Relaxed structures from a DFT study of these cases:
- the reaction BuPO3H2 → C4H10O3P* + H* (by C-H scission; BuPO3H2 = butylphosphonic acid) on bare Cu(111)
- the reaction BuPO3H2 → O2P(OH)Bu* + H* (by O-H scission; BuPO3H2 = butylphosphonic acid) on bare Cu(111)
- butylphosphonic acid adsorbed on bare Cu(111)

They can include metastable forms and reference structures, such as a clean host or a free molecule. Learned potentials proposed many of the starting structures, and made any amorphous part.

A slab (Cu108), relaxed in r2SCAN+rVV10 with the first 54 atoms held:
108
Lattice="13.0813 0 0 -6.5407 11.3288 0 0 0 30" pbc="T T F"
Cu 2.907 0 6
Cu 7.267 0 6
Cu 11.628 0 6
Cu 0.727 1.259 6
Cu 5.087 1.259 6
Cu 9.448 1.259 6
Cu -1.454 2.518 6
Cu 2.907 2.518 6
Cu 7.267 2.518 6
Cu 0.727 3.776 6
Cu 5.087 3.776 6
Cu 9.448 3.776 6
Cu -1.454 5.035 6
Cu 2.907 5.035 6
Cu 7.267 5.035 6
Cu -3.634 6.294 6
Cu 0.727 6.294 6
Cu 5.087 6.294 6
Cu -1.454 7.553 6
Cu 2.907 7.553 6
Cu 7.267 7.553 6
Cu -3.634 8.811 6
Cu 0.727 8.811 6
Cu 5.087 8.811 6
Cu -5.814 10.07 6
Cu -1.453 10.07 6
Cu 2.907 10.07 6
Cu 1.454 0 8.056
Cu 5.814 0 8.056
Cu 10.174 0 8.056
Cu -0.727 1.259 8.056
Cu 3.634 1.259 8.056
Cu 7.994 1.259 8.056
Cu 1.454 2.518 8.056
Cu 5.814 2.518 8.056
Cu 10.174 2.518 8.056
Cu -0.727 3.776 8.056
Cu 3.634 3.776 8.056
Cu 7.994 3.776 8.056
Cu -2.907 5.035 8.056
Cu 1.454 5.035 8.056
Cu 5.814 5.035 8.056
Cu -0.727 6.294 8.056
Cu 3.634 6.294 8.056
Cu 7.994 6.294 8.056
Cu -2.907 7.553 8.056
Cu 1.454 7.553 8.056
Cu 5.814 7.553 8.056
Cu -5.087 8.811 8.056
Cu -0.727 8.811 8.056
Cu 3.634 8.811 8.056
Cu -2.907 10.07 8.056
Cu 1.454 10.07 8.056
Cu 5.814 10.07 8.056
Cu 2.18 1.258 10.099
Cu 6.54 1.257 10.099
Cu 10.901 1.257 10.099
Cu 0.001 2.516 10.099
Cu 4.36 2.517 10.099
Cu 8.72 2.517 10.099
Cu -2.18 3.776 10.099
Cu 2.179 3.775 10.099
Cu 6.541 3.775 10.099
Cu 0 5.033 10.099
Cu 4.36 5.033 10.099
Cu 8.72 5.034 10.099
Cu -2.181 6.293 10.098
Cu 2.179 6.293 10.099
Cu 6.54 6.294 10.099
Cu 0.001 7.552 10.099
Cu 4.361 7.551 10.098
Cu 8.719 7.552 10.099
Cu -2.18 8.811 10.099
Cu 2.18 8.809 10.099
Cu 6.541 8.81 10.099
Cu -4.362 10.069 10.099
Cu 0 10.068 10.099
Cu 4.361 10.07 10.099
Cu -2.179 11.327 10.099
Cu 2.181 11.327 10.099
Cu 6.539 11.327 10.099
Cu 2.906 -0.001 12.135
Cu 11.627 -0.001 12.133
Cu 0.725 1.257 12.133
Cu 5.086 1.257 12.135
Cu 9.448 1.256 12.134
Cu 2.906 2.516 12.136
Cu 7.267 2.516 12.136
Cu 11.627 2.515 12.134
Cu 0.726 3.774 12.135
Cu 5.086 3.775 12.135
Cu 9.447 3.774 12.135
Cu -1.454 5.032 12.136
Cu 2.905 5.034 12.135
Cu 7.266 5.034 12.135
Cu 0.726 6.292 12.136
Cu 5.086 6.292 12.136
Cu 9.447 6.292 12.136
Cu -1.453 7.551 12.134
Cu 2.906 7.55 12.134
Cu 7.265 7.551 12.133
Cu -3.634 8.81 12.137
Cu 0.727 8.809 12.133
Cu 5.085 8.811 12.136
Cu -1.453 10.069 12.136
Cu 2.907 10.067 12.135
Cu 7.266 10.069 12.135
Cu 0.726 11.326 12.138

A slab (C4Cu108H11O3P), relaxed in r2SCAN+rVV10 with the first 54 atoms held:
127
Lattice="13.0813 0 0 -6.5407 11.3288 0 0 0 30" pbc="T T F"
Cu 2.907 0 6
Cu 7.267 0 6
Cu 11.628 0 6
Cu 0.727 1.259 6
Cu 5.087 1.259 6
Cu 9.448 1.259 6
Cu -1.454 2.518 6
Cu 2.907 2.518 6
Cu 7.267 2.518 6
Cu 0.727 3.776 6
Cu 5.087 3.776 6
Cu 9.448 3.776 6
Cu -1.454 5.035 6
Cu 2.907 5.035 6
Cu 7.267 5.035 6
Cu -3.634 6.294 6
Cu 0.727 6.294 6
Cu 5.087 6.294 6
Cu -1.454 7.552 6
Cu 2.907 7.552 6
Cu 7.267 7.552 6
Cu -3.634 8.811 6
Cu 0.727 8.811 6
Cu 5.087 8.811 6
Cu -5.814 10.07 6
Cu -1.454 10.07 6
Cu 2.907 10.07 6
Cu 1.454 0 8.056
Cu 5.814 0 8.056
Cu 10.174 0 8.056
Cu -0.727 1.259 8.056
Cu 3.634 1.259 8.056
Cu 7.994 1.259 8.056
Cu 1.454 2.518 8.056
Cu 5.814 2.518 8.056
Cu 10.174 2.518 8.056
Cu -0.727 3.776 8.056
Cu 3.634 3.776 8.056
Cu 7.994 3.776 8.056
Cu -2.907 5.035 8.056
Cu 1.454 5.035 8.056
Cu 5.814 5.035 8.056
Cu -0.727 6.294 8.056
Cu 3.634 6.294 8.056
Cu 7.994 6.294 8.056
Cu -2.907 7.552 8.056
Cu 1.454 7.552 8.056
Cu 5.814 7.552 8.056
Cu -5.087 8.811 8.056
Cu -0.727 8.811 8.056
Cu 3.634 8.811 8.056
Cu -2.907 10.07 8.056
Cu 1.454 10.07 8.056
Cu 5.814 10.07 8.056
Cu 13.079 -0.001 10.099
Cu 2.181 1.258 10.099
Cu 6.54 1.255 10.099
Cu 10.897 1.256 10.095
Cu 0 2.516 10.098
Cu 4.36 2.515 10.099
Cu 8.721 2.512 10.095
Cu -2.172 3.789 10.132
Cu 2.182 3.777 10.095
Cu 6.539 3.772 10.097
Cu -0.015 5.033 10.128
Cu 4.364 5.033 10.098
Cu 8.72 5.032 10.092
Cu -2.17 6.278 10.121
Cu 2.184 6.29 10.092
Cu 6.54 6.294 10.099
Cu -4.361 7.556 10.09
Cu 0.003 7.553 10.086
Cu 4.358 7.552 10.1
Cu -2.184 8.814 10.087
Cu 2.18 8.809 10.101
Cu 6.539 8.812 10.099
Cu -4.364 10.073 10.097
Cu -0.002 10.067 10.101
Cu 4.358 10.069 10.099
Cu -2.181 11.326 10.101
Cu 2.177 11.323 10.1
Cu 0.73 1.249 12.136
Cu 5.086 1.255 12.137
Cu 9.443 1.251 12.134
Cu 2.912 2.512 12.139
Cu 7.26 2.509 12.138
Cu 11.63 2.486 12.12
Cu 0.749 3.76 12.121
Cu 5.085 3.772 12.135
Cu 9.421 3.763 12.119
Cu 2.909 5.034 12.134
Cu 7.258 5.031 12.128
Cu 0.748 6.315 12.114
Cu 5.084 6.292 12.136
Cu 9.425 6.304 12.102
Cu -1.446 7.582 12.104
Cu 2.911 7.553 12.146
Cu 7.262 7.556 12.138
Cu -3.634 8.814 12.129
Cu 0.726 8.81 12.146
Cu 5.085 8.809 12.138
Cu -1.455 10.073 12.144
Cu 2.904 10.066 12.139
Cu 7.267 10.067 12.138
Cu -3.634 11.325 12.138
Cu 0.725 11.323 12.139
Cu 5.085 11.318 12.138
Cu -1.454 5.041 12.254
O -1.43 4.921 14.275
H -0.11 7.307 14.368
H 8.881 5.196 14.743
H -3.081 7.464 14.745
H 6.35 5.024 14.82
H 7.504 7.261 14.799
O -0.298 7.005 15.284
P -1.448 5.926 15.382
C 8.872 5.836 15.637
C -3.001 6.771 15.596
C 6.35 5.679 15.699
H 5.414 6.241 15.686
C 7.556 6.604 15.68
H 8.947 5.166 16.499
H -2.926 7.386 16.498
H 6.354 5.04 16.585
H 7.543 7.266 16.553
H -0.51 4.581 16.776
O -1.2 5.255 16.793

A slab (C4Cu108H11O3P), relaxed in r2SCAN+rVV10 with the first 54 atoms held:
127
Lattice="13.0813 0 0 -6.5407 11.3288 0 0 0 30" pbc="T T F"
Cu 2.907 0 6
Cu 7.267 0 6
Cu 11.628 0 6
Cu 0.727 1.259 6
Cu 5.087 1.259 6
Cu 9.448 1.259 6
Cu -1.454 2.518 6
Cu 2.907 2.518 6
Cu 7.267 2.518 6
Cu 0.727 3.776 6
Cu 5.087 3.776 6
Cu 9.448 3.776 6
Cu -1.454 5.035 6
Cu 2.907 5.035 6
Cu 7.267 5.035 6
Cu -3.634 6.294 6
Cu 0.727 6.294 6
Cu 5.087 6.294 6
Cu -1.454 7.552 6
Cu 2.907 7.552 6
Cu 7.267 7.552 6
Cu -3.634 8.811 6
Cu 0.727 8.811 6
Cu 5.087 8.811 6
Cu -5.814 10.07 6
Cu -1.454 10.07 6
Cu 2.907 10.07 6
Cu 1.454 0 8.056
Cu 5.814 0 8.056
Cu 10.174 0 8.056
Cu -0.727 1.259 8.056
Cu 3.634 1.259 8.056
Cu 7.994 1.259 8.056
Cu 1.454 2.518 8.056
Cu 5.814 2.518 8.056
Cu 10.174 2.518 8.056
Cu -0.727 3.776 8.056
Cu 3.634 3.776 8.056
Cu 7.994 3.776 8.056
Cu -2.907 5.035 8.056
Cu 1.454 5.035 8.056
Cu 5.814 5.035 8.056
Cu -0.727 6.294 8.056
Cu 3.634 6.294 8.056
Cu 7.994 6.294 8.056
Cu -2.907 7.552 8.056
Cu 1.454 7.552 8.056
Cu 5.814 7.552 8.056
Cu -5.087 8.811 8.056
Cu -0.727 8.811 8.056
Cu 3.634 8.811 8.056
Cu -2.907 10.07 8.056
Cu 1.454 10.07 8.056
Cu 5.814 10.07 8.056
Cu 2.19 1.273 10.126
Cu 6.544 1.259 10.095
Cu 10.901 1.258 10.099
Cu -0.004 2.516 10.085
Cu 4.348 2.516 10.129
Cu 8.725 2.516 10.098
Cu -2.18 3.778 10.1
Cu 2.189 3.762 10.12
Cu 6.543 3.772 10.094
Cu -0.003 5.041 10.085
Cu 4.358 5.033 10.1
Cu 8.72 5.033 10.098
Cu -2.18 6.292 10.101
Cu 2.175 6.294 10.094
Cu 6.539 6.289 10.098
Cu 8.719 7.55 10.099
Cu -0.001 7.553 10.1
Cu 4.357 7.55 10.099
Cu -2.181 8.809 10.099
Cu 2.18 8.809 10.1
Cu 6.537 8.805 10.098
Cu -4.365 10.067 10.095
Cu 0.001 10.068 10.099
Cu 4.36 10.068 10.098
Cu -2.179 11.326 10.097
Cu 2.181 11.328 10.099
Cu 6.539 11.324 10.09
Cu 5.111 1.236 12.12
Cu 0.7 1.253 12.107
Cu 9.448 1.256 12.137
Cu 7.274 2.515 12.132
Cu 11.622 2.516 12.139
Cu 0.697 3.784 12.096
Cu 5.113 3.794 12.12
Cu 9.449 3.774 12.138
Cu -1.455 5.034 12.146
Cu 7.275 5.036 12.14
Cu 2.901 5.061 12.122
Cu 0.722 6.286 12.144
Cu 5.088 6.299 12.139
Cu 9.449 6.289 12.135
Cu -1.453 7.548 12.138
Cu 7.265 7.547 12.134
Cu 2.903 7.555 12.141
Cu -3.635 8.8 12.134
Cu 0.726 8.805 12.137
Cu 5.083 8.808 12.137
Cu -1.451 10.059 12.137
Cu 2.906 10.066 12.137
Cu 7.258 10.066 12.128
Cu -3.632 11.302 12.118
Cu 0.734 11.321 12.138
Cu 5.079 11.324 12.136
Cu 2.903 2.517 12.242
O 3.173 2.639 14.251
H 1.044 4.284 14.443
H 0.502 1.251 14.712
H 7.035 10.08 14.656
H -3.869 11.253 14.726
H -3.908 8.729 14.767
O 1.268 3.975 15.348
P 2.202 2.702 15.385
H 7.806 7.879 15.483
C 1.192 1.248 15.57
C -4.63 8.753 15.592
C -5.43 10.045 15.568
C -4.539 11.279 15.598
H 6.947 10.073 16.407
H 0.578 1.369 16.468
H -4.066 8.649 16.523
H -3.894 11.261 16.482
O 2.927 2.817 16.786
H 3.659 3.446 16.785

A slab (C4Cu108H11O3P), relaxed in r2SCAN+rVV10 with the first 54 atoms held:
127
Lattice="13.0813 0 0 -6.5407 11.3288 0 0 0 30" pbc="T T F"
Cu 2.907 0 6
Cu 7.267 0 6
Cu 11.628 0 6
Cu 0.727 1.259 6
Cu 5.087 1.259 6
Cu 9.448 1.259 6
Cu -1.454 2.518 6
Cu 2.907 2.518 6
Cu 7.267 2.518 6
Cu 0.727 3.776 6
Cu 5.087 3.776 6
Cu 9.448 3.776 6
Cu -1.454 5.035 6
Cu 2.907 5.035 6
Cu 7.267 5.035 6
Cu -3.634 6.294 6
Cu 0.727 6.294 6
Cu 5.087 6.294 6
Cu -1.454 7.552 6
Cu 2.907 7.552 6
Cu 7.267 7.552 6
Cu -3.634 8.811 6
Cu 0.727 8.811 6
Cu 5.087 8.811 6
Cu -5.814 10.07 6
Cu -1.454 10.07 6
Cu 2.907 10.07 6
Cu 1.454 0 8.056
Cu 5.814 0 8.056
Cu 10.174 0 8.056
Cu -0.727 1.259 8.056
Cu 3.634 1.259 8.056
Cu 7.994 1.259 8.056
Cu 1.454 2.518 8.056
Cu 5.814 2.518 8.056
Cu 10.174 2.518 8.056
Cu -0.727 3.776 8.056
Cu 3.634 3.776 8.056
Cu 7.994 3.776 8.056
Cu -2.907 5.035 8.056
Cu 1.454 5.035 8.056
Cu 5.814 5.035 8.056
Cu -0.727 6.294 8.056
Cu 3.634 6.294 8.056
Cu 7.994 6.294 8.056
Cu -2.907 7.552 8.056
Cu 1.454 7.552 8.056
Cu 5.814 7.552 8.056
Cu -5.087 8.811 8.056
Cu -0.727 8.811 8.056
Cu 3.634 8.811 8.056
Cu -2.907 10.07 8.056
Cu 1.454 10.07 8.056
Cu 5.814 10.07 8.056
Cu -0.001 0.002 10.098
Cu 2.179 1.258 10.101
Cu 6.539 1.253 10.095
Cu 10.901 1.259 10.098
Cu 0.003 2.518 10.092
Cu 4.359 2.514 10.099
Cu 8.726 2.527 10.13
Cu 2.181 3.774 10.101
Cu 6.539 3.774 10.098
Cu 10.883 3.773 10.122
Cu 0.007 5.032 10.086
Cu 4.359 5.034 10.098
Cu 8.727 5.017 10.125
Cu -2.178 6.293 10.087
Cu 2.18 6.291 10.1
Cu 6.54 6.294 10.092
Cu 0.002 7.548 10.1
Cu 4.359 7.552 10.099
Cu 8.718 7.553 10.088
Cu -2.181 8.809 10.099
Cu 2.178 8.81 10.099
Cu 6.537 8.815 10.096
Cu -4.362 10.069 10.098
Cu -0.003 10.064 10.099
Cu 4.358 10.069 10.098
Cu -2.181 11.325 10.1
Cu 2.176 11.326 10.095
Cu 9.452 1.225 12.121
Cu 0.73 1.253 12.144
Cu 5.078 1.25 12.139
Cu -1.428 2.505 12.122
Cu 2.903 2.515 12.138
Cu 7.236 2.503 12.12
Cu 0.723 3.775 12.144
Cu 5.076 3.774 12.137
Cu -1.428 5.047 12.103
Cu 2.904 5.032 12.138
Cu 7.242 5.046 12.119
Cu -3.625 6.316 12.103
Cu 0.73 6.292 12.143
Cu 5.079 6.295 12.135
Cu 2.904 7.549 12.136
Cu -1.45 7.553 12.136
Cu 7.266 7.555 12.12
Cu -3.635 8.815 12.136
Cu 0.725 8.807 12.139
Cu 5.085 8.81 12.136
Cu -5.815 10.07 12.133
Cu -1.456 10.063 12.141
Cu 2.905 10.059 12.139
Cu -3.636 11.325 12.138
Cu 0.722 11.32 12.134
Cu 5.091 11.321 12.137
Cu 9.45 3.776 12.247
O 9.287 3.622 14.262
H -1.14 4.074 14.388
H -2.971 6.522 14.705
H -4.758 8.266 14.741
H 7.655 5.879 14.787
H 5.873 7.686 14.882
O -1.493 4.109 15.304
P 10.021 4.291 15.379
C -3.424 6.023 15.576
C 8.162 6.331 15.651
C 7.891 7.831 15.655
C 6.407 8.153 15.717
H 6.229 9.229 15.657
H 7.73 5.866 16.543
H -2.886 6.383 16.458
H -4.663 8.299 16.493
H 5.959 7.784 16.643
H 9.597 2.719 16.789
O 9.642 3.683 16.789

A slab (C4Cu108H11O3P), relaxed in r2SCAN+rVV10 with the first 54 atoms held:
127
Lattice="13.0813 0 0 -6.5407 11.3288 0 0 0 30" pbc="T T F"
Cu 2.907 0 6
Cu 7.267 0 6
Cu 11.628 0 6
Cu 0.727 1.259 6
Cu 5.087 1.259 6
Cu 9.448 1.259 6
Cu -1.454 2.518 6
Cu 2.907 2.518 6
Cu 7.267 2.518 6
Cu 0.727 3.776 6
Cu 5.087 3.776 6
Cu 9.448 3.776 6
Cu -1.454 5.035 6
Cu 2.907 5.035 6
Cu 7.267 5.035 6
Cu -3.634 6.294 6
Cu 0.727 6.294 6
Cu 5.087 6.294 6
Cu -1.454 7.552 6
Cu 2.907 7.552 6
Cu 7.267 7.552 6
Cu -3.634 8.811 6
Cu 0.727 8.811 6
Cu 5.087 8.811 6
Cu -5.814 10.07 6
Cu -1.454 10.07 6
Cu 2.907 10.07 6
Cu 1.454 0 8.056
Cu 5.814 0 8.056
Cu 10.174 0 8.056
Cu -0.727 1.259 8.056
Cu 3.634 1.259 8.056
Cu 7.994 1.259 8.056
Cu 1.454 2.518 8.056
Cu 5.814 2.518 8.056
Cu 10.174 2.518 8.056
Cu -0.727 3.776 8.056
Cu 3.634 3.776 8.056
Cu 7.994 3.776 8.056
Cu -2.907 5.035 8.056
Cu 1.454 5.035 8.056
Cu 5.814 5.035 8.056
Cu -0.727 6.294 8.056
Cu 3.634 6.294 8.056
Cu 7.994 6.294 8.056
Cu -2.907 7.552 8.056
Cu 1.454 7.552 8.056
Cu 5.814 7.552 8.056
Cu -5.087 8.811 8.056
Cu -0.727 8.811 8.056
Cu 3.634 8.811 8.056
Cu -2.907 10.07 8.056
Cu 1.454 10.07 8.056
Cu 5.814 10.07 8.056
Cu 2.181 1.258 10.099
Cu 6.54 1.256 10.099
Cu 10.897 1.256 10.093
Cu 0 2.517 10.099
Cu 4.361 2.516 10.099
Cu 8.721 2.513 10.095
Cu -2.171 3.788 10.129
Cu 2.184 3.777 10.095
Cu 6.541 3.773 10.101
Cu -0.011 5.034 10.125
Cu 4.364 5.035 10.096
Cu 8.718 5.033 10.096
Cu -2.172 6.276 10.119
Cu 2.182 6.291 10.095
Cu 6.54 6.295 10.098
Cu -4.361 7.557 10.09
Cu 0.002 7.552 10.088
Cu 4.358 7.552 10.099
Cu -2.187 8.816 10.084
Cu 2.178 8.81 10.102
Cu 6.539 8.812 10.098
Cu -4.363 10.073 10.099
Cu -0.003 10.067 10.1
Cu 4.358 10.069 10.099
Cu -2.181 11.326 10.101
Cu 2.176 11.323 10.098
Cu 6.538 11.328 10.099
Cu 0.731 1.248 12.135
Cu 5.086 1.255 12.136
Cu 9.443 1.25 12.131
Cu 2.915 2.513 12.14
Cu 7.261 2.51 12.138
Cu 11.627 2.485 12.119
Cu 0.754 3.756 12.118
Cu 5.085 3.776 12.136
Cu 9.424 3.766 12.122
Cu 2.911 5.037 12.131
Cu 7.258 5.038 12.135
Cu 0.746 6.319 12.12
Cu 5.085 6.294 12.136
Cu 9.428 6.305 12.11
Cu -1.454 7.582 12.095
Cu 2.911 7.555 12.143
Cu 7.263 7.557 12.134
Cu -3.635 8.813 12.135
Cu 0.721 8.812 12.148
Cu 5.086 8.809 12.136
Cu -1.456 10.07 12.147
Cu 2.903 10.066 12.138
Cu 7.267 10.067 12.137
Cu -3.634 11.326 12.138
Cu 0.724 11.322 12.136
Cu 5.085 11.318 12.138
Cu -1.453 5.038 12.238
O -1.162 4.877 14.242
H -0.859 7.55 14.425
H 9.342 3.884 14.729
H 9.338 6.414 14.725
H 7.181 5.09 14.77
H 7.16 2.574 14.855
O -1.011 7.204 15.331
P -1.604 5.741 15.379
C 9.046 4.454 15.622
C 9.711 5.831 15.581
C 6.869 3.179 15.721
H 5.78 3.253 15.714
C 7.527 4.549 15.665
H 9.413 3.889 16.484
H 7.218 5.155 16.523
H -3.584 6.417 16.48
H 7.168 2.632 16.619
H -0.192 4.894 16.766
O -1.112 5.187 16.776

A slab (C4Cu108H11O3P), relaxed in r2SCAN+rVV10 with the first 54 atoms held:
127
Lattice="13.0813 0 0 -6.5407 11.3288 0 0 0 30" pbc="T T F"
Cu 2.907 0 6
Cu 7.267 0 6
Cu 11.628 0 6
Cu 0.727 1.259 6
Cu 5.087 1.259 6
Cu 9.448 1.259 6
Cu -1.454 2.518 6
Cu 2.907 2.518 6
Cu 7.267 2.518 6
Cu 0.727 3.776 6
Cu 5.087 3.776 6
Cu 9.448 3.776 6
Cu -1.454 5.035 6
Cu 2.907 5.035 6
Cu 7.267 5.035 6
Cu -3.634 6.294 6
Cu 0.727 6.294 6
Cu 5.087 6.294 6
Cu -1.454 7.552 6
Cu 2.907 7.552 6
Cu 7.267 7.552 6
Cu -3.634 8.811 6
Cu 0.727 8.811 6
Cu 5.087 8.811 6
Cu -5.814 10.07 6
Cu -1.454 10.07 6
Cu 2.907 10.07 6
Cu 1.454 0 8.056
Cu 5.814 0 8.056
Cu 10.174 0 8.056
Cu -0.727 1.259 8.056
Cu 3.634 1.259 8.056
Cu 7.994 1.259 8.056
Cu 1.454 2.518 8.056
Cu 5.814 2.518 8.056
Cu 10.174 2.518 8.056
Cu -0.727 3.776 8.056
Cu 3.634 3.776 8.056
Cu 7.994 3.776 8.056
Cu -2.907 5.035 8.056
Cu 1.454 5.035 8.056
Cu 5.814 5.035 8.056
Cu -0.727 6.294 8.056
Cu 3.634 6.294 8.056
Cu 7.994 6.294 8.056
Cu -2.907 7.552 8.056
Cu 1.454 7.552 8.056
Cu 5.814 7.552 8.056
Cu -5.087 8.811 8.056
Cu -0.727 8.811 8.056
Cu 3.634 8.811 8.056
Cu -2.907 10.07 8.056
Cu 1.454 10.07 8.056
Cu 5.814 10.07 8.056
Cu 0.001 -0.001 10.098
Cu 2.181 1.257 10.098
Cu 6.541 1.254 10.094
Cu 10.901 1.258 10.098
Cu 0.004 2.518 10.094
Cu 4.36 2.515 10.1
Cu 8.73 2.529 10.128
Cu 2.184 3.776 10.098
Cu 6.539 3.775 10.095
Cu 10.89 3.775 10.126
Cu 0.003 5.032 10.095
Cu 4.36 5.037 10.097
Cu 8.731 5.018 10.12
Cu -2.178 6.294 10.088
Cu 2.178 6.293 10.1
Cu 6.541 6.298 10.09
Cu -0.002 7.55 10.102
Cu 4.359 7.553 10.098
Cu 8.716 7.556 10.086
Cu -2.182 8.809 10.101
Cu 2.178 8.809 10.1
Cu 6.538 8.814 10.098
Cu -4.361 10.067 10.101
Cu -0.003 10.064 10.099
Cu 4.358 10.068 10.098
Cu -2.18 11.326 10.099
Cu 2.176 11.325 10.094
Cu 9.449 1.224 12.119
Cu 0.734 1.252 12.138
Cu 5.081 1.252 12.136
Cu -1.425 2.497 12.116
Cu 2.905 2.516 12.136
Cu 7.242 2.507 12.119
Cu 0.73 3.776 12.134
Cu 5.079 3.78 12.131
Cu 2.905 5.034 12.137
Cu 7.25 5.048 12.107
Cu -1.435 5.059 12.12
Cu -3.631 6.322 12.101
Cu 0.731 6.295 12.144
Cu 5.083 6.298 12.134
Cu 2.906 7.55 12.137
Cu -1.458 7.553 12.148
Cu 7.267 7.554 12.134
Cu -3.635 8.812 12.146
Cu 0.723 8.807 12.139
Cu 5.087 8.808 12.137
Cu -1.455 10.066 12.139
Cu 2.905 10.058 12.138
Cu 7.268 10.066 12.138
Cu -3.634 11.325 12.136
Cu 0.722 11.322 12.134
Cu 5.092 11.317 12.134
Cu 9.448 3.777 12.241
O 9.68 3.569 14.247
H -2.828 6.194 14.42
H 5.02 4.276 14.67
H 7.277 5.367 14.701
H 7.024 2.833 14.775
H 4.708 1.777 14.874
O -3.012 5.87 15.329
P 9.324 4.478 15.379
H 3.373 2.669 15.599
C 6.76 3.47 15.632
C 5.262 3.74 15.602
C 7.577 4.762 15.57
C 4.442 2.463 15.685
H 4.991 4.421 16.417
H 7.026 2.905 16.531
H 7.425 5.387 16.456
H 4.614 1.941 16.63
H 10.629 3.491 16.778
O 9.746 3.879 16.781

A slab (C4Cu108H11O3P), relaxed in r2SCAN+rVV10 with the first 54 atoms held:
127
Lattice="13.0813 0 0 -6.5407 11.3288 0 0 0 30" pbc="T T F"
Cu 2.907 0 6
Cu 7.267 0 6
Cu 11.628 0 6
Cu 0.727 1.259 6
Cu 5.087 1.259 6
Cu 9.448 1.259 6
Cu -1.454 2.518 6
Cu 2.907 2.518 6
Cu 7.267 2.518 6
Cu 0.727 3.776 6
Cu 5.087 3.776 6
Cu 9.448 3.776 6
Cu -1.454 5.035 6
Cu 2.907 5.035 6
Cu 7.267 5.035 6
Cu -3.634 6.294 6
Cu 0.727 6.294 6
Cu 5.087 6.294 6
Cu -1.454 7.552 6
Cu 2.907 7.552 6
Cu 7.267 7.552 6
Cu -3.634 8.811 6
Cu 0.727 8.811 6
Cu 5.087 8.811 6
Cu -5.814 10.07 6
Cu -1.454 10.07 6
Cu 2.907 10.07 6
Cu 1.454 0 8.056
Cu 5.814 0 8.056
Cu 10.174 0 8.056
Cu -0.727 1.259 8.056
Cu 3.634 1.259 8.056
Cu 7.994 1.259 8.056
Cu 1.454 2.518 8.056
Cu 5.814 2.518 8.056
Cu 10.174 2.518 8.056
Cu -0.727 3.776 8.056
Cu 3.634 3.776 8.056
Cu 7.994 3.776 8.056
Cu -2.907 5.035 8.056
Cu 1.454 5.035 8.056
Cu 5.814 5.035 8.056
Cu -0.727 6.294 8.056
Cu 3.634 6.294 8.056
Cu 7.994 6.294 8.056
Cu -2.907 7.552 8.056
Cu 1.454 7.552 8.056
Cu 5.814 7.552 8.056
Cu -5.087 8.811 8.056
Cu -0.727 8.811 8.056
Cu 3.634 8.811 8.056
Cu -2.907 10.07 8.056
Cu 1.454 10.07 8.056
Cu 5.814 10.07 8.056
Cu 2.181 1.258 10.099
Cu 6.539 1.256 10.1
Cu 10.898 1.256 10.093
Cu 0.001 2.516 10.098
Cu 4.36 2.517 10.099
Cu 8.719 2.511 10.091
Cu -2.17 3.789 10.126
Cu 2.182 3.777 10.094
Cu 6.539 3.775 10.097
Cu -0.016 5.034 10.132
Cu 4.363 5.034 10.098
Cu 8.718 5.035 10.088
Cu -2.172 6.278 10.12
Cu 2.182 6.29 10.095
Cu 6.54 6.297 10.098
Cu -4.363 7.559 10.085
Cu -0.001 7.551 10.096
Cu 4.359 7.551 10.099
Cu -2.185 8.813 10.089
Cu 2.179 8.809 10.099
Cu 6.54 8.812 10.1
Cu -4.362 10.071 10.1
Cu -0.004 10.067 10.1
Cu 4.359 10.068 10.099
Cu -2.182 11.327 10.101
Cu 2.176 11.323 10.097
Cu 6.54 11.327 10.098
Cu 0.73 1.249 12.137
Cu 5.086 1.255 12.138
Cu 9.445 1.251 12.126
Cu 2.913 2.511 12.137
Cu 7.259 2.512 12.138
Cu 11.629 2.488 12.119
Cu 0.748 3.758 12.121
Cu 5.086 3.775 12.137
Cu 9.42 3.766 12.101
Cu 2.91 5.033 12.133
Cu 7.259 5.035 12.131
Cu 0.745 6.309 12.122
Cu 5.087 6.292 12.138
Cu 9.419 6.309 12.102
Cu -1.457 7.579 12.114
Cu 2.912 7.553 12.139
Cu 7.263 7.555 12.142
Cu -3.635 8.807 12.141
Cu 0.728 8.815 12.138
Cu 5.086 8.808 12.137
Cu -1.457 10.072 12.144
Cu 2.907 10.066 12.136
Cu 7.268 10.066 12.138
Cu -3.635 11.324 12.138
Cu 0.724 11.325 12.136
Cu 5.086 11.318 12.137
Cu -1.463 5.037 12.255
O -1.399 4.975 14.279
H -2.752 7.346 14.358
H 7.543 2.658 14.747
H 8.656 4.891 14.733
H 10.018 2.749 14.78
H 8.847 0.5 14.872
O -2.592 7.031 15.276
P -2.268 5.488 15.381
H 7.271 0.363 15.648
C 9.28 4.606 15.593
C 8.24 0.861 15.711
C 8.093 2.373 15.657
C 9.44 3.086 15.652
H 7.489 2.727 16.5
H 10.021 2.806 16.535
H 8.787 5.002 16.485
H 8.729 0.54 16.634
O -1.571 5.356 16.795
H -0.636 5.595 16.778
